Relaxed structures: F-43m CuI(110) on F-43m NbRuSb(110)

1 cell of CuI(110) on 1 of NbRuSb(110), with [1-10] along [1-10]; the film is strained by +2.8% and +2.8% in the plane and −2.3% along its normal. The learned potential PET-MAD placed the film on the substrate, for up to three pairs of terminations. DFT then relaxed up to 6 Å on each side of the interface, with the rest of the substrate held and the rest of the film rigid, and the same atoms of each slab alone.

The interface (9 Cu, 9 I, 11 Nb, 11 Ru and 11 Sb atoms), relaxed in r2SCAN+rVV10:
51
Lattice="4.3486 0 0 0 6.1499 0 0 0 53.76" pbc="T T F"
Sb 4.347 3.187 6.727
Nb 0 0.055 7.015
Ru 2.178 1.536 7.037
Nb 2.175 3.064 8.983
Ru 0 4.665 9.042
Sb 2.175 6.14 9.108
Nb 0 0.014 11.245
Ru 2.173 1.543 11.245
Sb 0 3.084 11.201
Sb 2.174 0 13.392
Nb 2.174 3.075 13.392
Ru 0 4.612 13.392
Nb 0 0 15.566
Ru 2.174 1.538 15.566
Sb 0 3.075 15.566
Sb 2.174 0 17.741
Nb 2.174 3.075 17.741
Ru 0 4.612 17.741
Nb 0 0 19.915
Ru 2.174 1.538 19.915
Sb 0 3.075 19.915
Sb 2.174 0 22.089
Nb 2.174 3.075 22.089
Ru 0 4.612 22.089
Nb 0.001 0.008 24.246
Ru 2.173 1.54 24.251
Sb 4.347 3.084 24.274
Ru 0 4.644 26.448
Sb 2.179 6.129 26.383
Nb 2.168 3.05 26.468
Nb 0.025 0.016 28.542
Ru 2.167 1.532 28.492
Sb 4.321 3.199 28.723
Cu 2.042 3.307 30.333
I 2.348 6.013 30.735
Cu 2.631 1.815 32.462
I 0.455 3.182 32.662
I 2.699 0.158 34.661
Cu 0.531 4.865 34.696
Cu 2.696 1.749 36.736
I 0.522 3.224 36.736
I 2.697 0.149 38.804
Cu 0.521 4.824 38.804
Cu 2.696 1.749 40.872
I 0.522 3.224 40.872
I 2.7 0.065 42.863
Cu 0.527 4.778 43.09
Cu 2.718 1.502 45.038
I 0.535 3.023 44.973
Cu 0.507 5.4 45.947
I 2.683 6.136 47.086

The strained slab of F-43m CuI(110) alone (9 Cu and 9 I atoms), relaxed in r2SCAN+rVV10:
18
Lattice="4.3486 0 0 0 6.1499 0 0 0 30.24" pbc="T T F"
I 2.441 6.107 6.857
Cu 0.239 5.42 8.079
Cu 3.078 1.403 8.84
I 0.711 3.016 8.935
Cu 0.496 4.784 10.783
I 2.702 0.071 11.053
Cu 2.701 1.769 13.033
I 0.528 3.245 13.033
I 2.702 0.17 15.101
Cu 0.527 4.844 15.101
Cu 2.701 1.769 17.169
I 0.528 3.245 17.169
I 2.706 0.086 19.16
Cu 0.533 4.798 19.386
Cu 2.724 1.522 21.334
I 0.541 3.043 21.27
Cu 0.513 5.42 22.244
I 2.689 0.006 23.383
